Relaxed structures from a DFT study of vanadium (V, which isn't a vacancy) on Si's site next to interstitial F in SiC (P63mc); 4H polytype

They can include metastable forms, forms that only their symmetry keeps from distorting, and reference structures, such as a clean host or a free molecule. Many lattices were held, and may come from another functional. Learned potentials proposed many of the starting structures, and made any amorphous part.

A supercell with the defect (48 C, 1 F, 47 Si and 1 V atoms, charge +2), relaxed in r2SCAN:
97
Lattice="9.2337 5.3311 0 -9.2337 5.3311 0 0 5.3311 10.0772" pbc="T T T"
Si 1.554 2.648 -0.001
Si 4.611 2.667 0.003
Si -1.54 8.009 0
Si 1.541 7.998 0.003
Si 4.601 7.977 0.001
F -1.523 2.423 0.857
C 1.521 2.667 1.885
C -6.158 5.333 1.883
C -3.077 5.326 1.887
C -0.003 5.326 1.886
C 3.078 5.333 1.882
C 6.168 5.355 1.89
C -4.619 8 1.89
C -1.54 8.004 1.891
C 1.539 8 1.89
C 4.632 7.997 1.887
C -0.013 10.686 1.892
C -1.539 2.671 2.29
Si -4.623 4.441 2.516
Si 1.545 4.442 2.516
Si 4.616 4.446 2.511
Si -6.156 7.107 2.512
Si -3.078 7.118 2.514
Si 0 7.118 2.514
Si 3.078 7.107 2.513
Si -1.539 9.778 2.524
Si 1.54 9.777 2.512
Si 0.061 1.754 2.638
Si -1.539 4.51 2.589
Si 6.096 7.086 2.635
C 1.549 4.435 4.403
C -6.161 7.104 4.402
C -3.077 7.106 4.422
C 0 7.106 4.422
C 3.085 7.103 4.402
C -4.613 9.773 4.404
C -1.538 9.776 4.435
C 1.537 9.772 4.405
C 4.608 9.766 4.403
C -1.539 4.454 4.456
C 6.135 7.105 4.485
C 0.023 12.436 4.488
Si -3.101 5.322 5.02
Si 0.023 5.322 5.021
Si 3.082 5.331 5.028
Si -4.632 7.995 5.005
Si -1.539 7.995 5.019
Si 1.555 7.994 5.006
Si -3.088 10.664 5.039
Si 0.011 10.663 5.04
Si 3.074 10.662 5.029
Si -7.676 8.001 5.059
Si 4.599 8.001 5.058
Si 7.695 7.998 5.075
C 0.039 5.305 6.89
C -4.651 7.985 6.889
C 1.572 7.986 6.889
C 4.607 8.001 6.936
C 6.115 10.636 6.889
C -6.151 10.662 6.921
C -3.084 10.693 6.911
C 0.005 10.694 6.911
C 3.072 10.662 6.921
C -1.54 13.334 6.949
C 1.548 13.333 6.938
C -1.54 7.992 7.016
Si -1.541 6.056 7.445
Si 1.551 6.216 7.546
Si -3.206 8.955 7.471
Si 0.128 8.956 7.47
Si 4.602 11.547 7.547
Si -6.169 8.894 7.562
Si 3.09 8.893 7.562
Si 6.141 8.871 7.566
Si -4.632 11.567 7.561
Si -1.541 11.561 7.56
Si 1.552 11.568 7.561
Si 0.012 14.202 7.567
V -1.538 7.985 9.074
C -1.54 6.063 9.297
C 1.54 6.219 9.44
C -3.169 8.939 9.357
C 0.094 8.944 9.351
C 4.612 11.55 9.44
C -6.154 8.885 9.455
C 3.077 8.885 9.454
C 6.144 8.882 9.457
C -4.618 11.556 9.452
C -1.54 11.56 9.45
C 1.539 11.559 9.452
C 0.008 14.213 9.459
Si -9.214 10.655 10.069
Si -6.15 10.66 10.075
Si -3.073 10.691 10.075
Si -0.005 10.693 10.074
Si 3.071 10.659 10.074
Si 6.133 10.655 10.068

A supercell with the defect (48 C, 1 F, 47 Si and 1 V atoms, charge +2), relaxed in HSE06:
97
Lattice="9.2337 5.3311 0 -9.2337 5.3311 0 0 5.3311 10.0772" pbc="T T T"
Si 4.612 2.667 0.002
Si -1.54 8.009 0
Si 1.54 7.998 0.002
Si 4.601 7.976 0
F -1.528 2.471 0.858
C 1.521 2.666 1.884
C -6.158 5.332 1.883
C -3.076 5.324 1.888
C -0.004 5.324 1.887
C 3.078 5.331 1.882
C 6.167 5.353 1.891
C -4.618 7.998 1.89
C -1.54 8.003 1.891
C 1.538 7.998 1.89
C 4.632 7.996 1.886
C -0.013 10.684 1.892
C -1.539 2.668 2.279
Si -4.623 4.44 2.516
Si 1.545 4.441 2.516
Si 4.616 4.444 2.511
Si -6.157 7.106 2.511
Si -3.078 7.115 2.515
Si 0 7.115 2.515
Si 3.078 7.106 2.512
Si -1.539 9.776 2.525
Si 1.54 9.775 2.512
Si 0.061 1.752 2.636
Si -1.539 4.507 2.597
Si 6.096 7.084 2.635
C 1.549 4.434 4.404
C -6.162 7.103 4.401
C -3.077 7.106 4.423
C 0 7.106 4.423
C 3.085 7.102 4.402
C -4.613 9.772 4.404
C -1.538 9.775 4.435
C 1.537 9.772 4.405
C 4.608 9.765 4.404
C -1.539 4.455 4.461
C 6.136 7.105 4.484
C 0.022 12.436 4.486
Si -3.102 5.322 5.023
Si 0.024 5.322 5.023
Si 3.082 5.33 5.028
Si -4.633 7.994 5.004
Si -1.539 7.994 5.02
Si 1.556 7.993 5.005
Si -3.088 10.664 5.038
Si 0.011 10.664 5.038
Si 3.074 10.661 5.028
Si -7.677 8.001 5.059
Si 4.6 8 5.058
Si 7.695 7.998 5.075
C 0.039 5.306 6.893
C -4.652 7.984 6.888
C 1.574 7.984 6.888
C 4.607 8 6.937
C 6.115 10.637 6.892
C -6.151 10.661 6.921
C -3.084 10.693 6.91
C 0.004 10.694 6.909
C 3.072 10.661 6.921
C -1.54 13.333 6.95
C 1.547 13.332 6.938
C -1.54 7.991 7.022
Si -1.54 6.057 7.446
Si 1.552 6.216 7.547
Si -3.209 8.955 7.468
Si 0.131 8.956 7.467
Si 4.601 11.547 7.547
Si -6.169 8.893 7.561
Si 3.09 8.893 7.561
Si 6.141 8.871 7.566
Si -4.632 11.567 7.56
Si -1.54 11.561 7.56
Si 1.551 11.567 7.56
Si 0.011 14.202 7.567
V -1.538 7.986 9.069
C -1.54 6.08 9.304
C 0.088 8.939 9.347
C 1.542 6.218 9.44
C -3.164 8.934 9.351
C 4.61 11.549 9.441
C -6.153 8.884 9.455
C 3.076 8.885 9.454
C 6.146 8.885 9.458
C -4.616 11.555 9.452
C -1.54 11.56 9.45
C 1.537 11.557 9.452
C 0.007 14.215 9.459
Si 1.554 7.978 10.075
Si -9.212 10.656 10.071
Si -6.149 10.659 10.075
Si -3.072 10.69 10.075
Si -0.006 10.691 10.074
Si 3.07 10.659 10.074
Si 6.132 10.656 10.07

A supercell with the defect (48 C, 1 F, 47 Si and 1 V atoms, charge +2), relaxed in PBEsol:
97
Lattice="9.2337 5.3311 0 -9.2337 5.3311 0 0 5.3311 10.0772" pbc="T T T"
Si 1.552 2.647 0.001
Si 4.61 2.668 0.003
Si -1.54 8.012 0
Si 1.542 7.999 0.003
Si 4.603 7.977 0.003
F -1.523 2.345 0.857
C 1.522 2.668 1.886
C -6.159 5.335 1.883
C -3.081 5.331 1.886
C 0.001 5.331 1.885
C 3.079 5.335 1.882
C 6.169 5.358 1.891
C -4.619 8.002 1.891
C -1.54 8.006 1.891
C 1.539 8.003 1.891
C 4.631 7.999 1.888
C -0.014 10.688 1.892
C -1.539 2.673 2.272
Si -4.625 4.443 2.515
Si 1.546 4.443 2.515
Si 4.617 4.449 2.511
Si -6.156 7.109 2.512
Si -3.079 7.12 2.515
Si 0 7.12 2.514
Si 3.078 7.109 2.513
Si -1.539 9.779 2.527
Si 1.539 9.78 2.512
Si 0.063 1.756 2.642
Si -1.539 4.511 2.575
Si 6.095 7.088 2.639
C 1.551 4.434 4.402
C -1.539 4.45 4.447
C -6.162 7.104 4.402
C -3.076 7.106 4.421
C 0 7.106 4.421
C 3.085 7.103 4.403
C -4.612 9.774 4.404
C -1.538 9.776 4.437
C 1.536 9.773 4.405
C 4.605 9.765 4.402
C 6.134 7.106 4.49
C 0.024 12.437 4.493
Si -3.102 5.321 5.015
Si 0.024 5.321 5.015
Si 3.083 5.331 5.029
Si -4.631 7.995 5.004
Si -1.539 7.994 5.023
Si 1.554 7.995 5.006
Si -3.088 10.663 5.041
Si 0.011 10.662 5.042
Si 3.073 10.662 5.029
Si -7.675 8.003 5.061
Si 4.598 8.002 5.06
Si 7.695 7.998 5.072
C 0.042 5.305 6.885
C -4.651 7.984 6.891
C 1.572 7.985 6.891
C 4.606 8.002 6.938
C 6.111 10.636 6.885
C -6.15 10.662 6.921
C -3.083 10.695 6.915
C 0.003 10.696 6.914
C 3.071 10.662 6.921
C -1.54 13.337 6.949
C 1.548 13.334 6.94
C -1.54 7.992 7.014
Si -1.541 6.059 7.436
Si 1.551 6.217 7.547
Si -3.201 8.953 7.472
Si 0.122 8.955 7.472
Si 4.602 11.548 7.547
Si -6.167 8.895 7.564
Si 3.088 8.895 7.564
Si 6.141 8.874 7.566
Si -4.633 11.568 7.562
Si -1.541 11.565 7.562
Si 1.552 11.569 7.561
Si 0.011 14.205 7.567
V -1.537 7.981 9.067
C -1.54 6.06 9.289
C 1.54 6.219 9.44
C -3.158 8.934 9.368
C 0.082 8.94 9.363
C 4.612 11.55 9.44
C -6.151 8.885 9.456
C 3.074 8.886 9.456
C 6.143 8.883 9.458
C -4.618 11.556 9.452
C -1.54 11.563 9.452
C 1.54 11.559 9.452
C 0.009 14.214 9.459
Si -9.215 10.656 10.069
Si -6.15 10.661 10.076
Si -3.073 10.693 10.075
Si -0.005 10.695 10.074
Si 3.071 10.66 10.075
Si 6.134 10.655 10.068

A supercell with the defect (48 C, 1 F, 47 Si and 1 V atoms, charge +2), relaxed in RPBE:
97
Lattice="9.2337 5.3311 0 -9.2337 5.3311 0 0 5.3311 10.0772" pbc="T T T"
Si 1.554 2.648 0
Si 4.61 2.667 0.003
Si -1.54 8.01 0
Si 1.542 7.998 0.003
Si 4.601 7.978 0.002
F -1.522 2.358 0.864
C 1.521 2.668 1.885
C -6.159 5.335 1.883
C -3.08 5.329 1.886
C 0 5.329 1.885
C 3.079 5.334 1.882
C 6.168 5.357 1.891
C -4.619 8.001 1.891
C -1.54 8.006 1.891
C 1.539 8.002 1.891
C 4.632 7.998 1.887
C -0.014 10.688 1.892
C -1.539 2.675 2.296
Si -4.625 4.442 2.515
Si 1.546 4.443 2.515
Si 4.617 4.448 2.511
Si -6.157 7.109 2.512
Si -3.079 7.119 2.514
Si 0 7.119 2.514
Si 3.078 7.108 2.513
Si -1.539 9.779 2.526
Si 1.539 9.779 2.512
Si 0.065 1.755 2.644
Si -1.539 4.515 2.582
Si 6.093 7.087 2.641
C 1.551 4.434 4.402
C -6.162 7.103 4.401
C -3.077 7.106 4.42
C 0 7.106 4.42
C 3.085 7.102 4.402
C -4.613 9.773 4.404
C -1.538 9.776 4.435
C 1.536 9.773 4.404
C 4.605 9.765 4.401
C -1.539 4.453 4.453
C 6.133 7.105 4.492
C 0.025 12.437 4.495
Si -3.103 5.322 5.016
Si 0.024 5.322 5.016
Si 3.083 5.331 5.028
Si -4.632 7.995 5.003
Si -1.539 7.995 5.02
Si 1.554 7.994 5.004
Si -3.088 10.663 5.04
Si 0.011 10.662 5.041
Si 3.073 10.662 5.028
Si -7.674 8.003 5.062
Si 4.597 8.002 5.06
Si 7.695 7.999 5.074
C 0.043 5.305 6.886
C -4.652 7.984 6.889
C 1.573 7.984 6.889
C 4.605 8.002 6.938
C 6.11 10.636 6.885
C -6.15 10.662 6.92
C -3.083 10.696 6.914
C 0.003 10.697 6.913
C 3.07 10.662 6.921
C 1.548 13.334 6.94
C -1.54 7.992 7.007
C -1.54 13.337 6.95
Si -1.541 6.056 7.434
Si 1.551 6.217 7.547
Si -3.205 8.954 7.468
Si 0.126 8.956 7.468
Si 4.601 11.548 7.547
Si -6.168 8.895 7.564
Si 3.088 8.895 7.564
Si 6.14 8.873 7.567
Si -4.633 11.568 7.562
Si -1.541 11.564 7.562
Si 1.552 11.569 7.562
Si 0.011 14.204 7.568
V -1.538 7.983 9.066
C -1.54 6.052 9.288
C 1.54 6.22 9.44
C -3.167 8.939 9.364
C 0.092 8.945 9.358
C 4.612 11.55 9.44
C -6.153 8.886 9.456
C 3.076 8.886 9.455
C 6.143 8.881 9.458
C -4.62 11.557 9.452
C -1.54 11.562 9.451
C 1.54 11.56 9.452
C 0.009 14.212 9.459
Si -9.214 10.654 10.068
Si -6.151 10.661 10.075
Si -3.075 10.694 10.074
Si -0.004 10.696 10.073
Si 3.072 10.66 10.074
Si 6.133 10.653 10.068
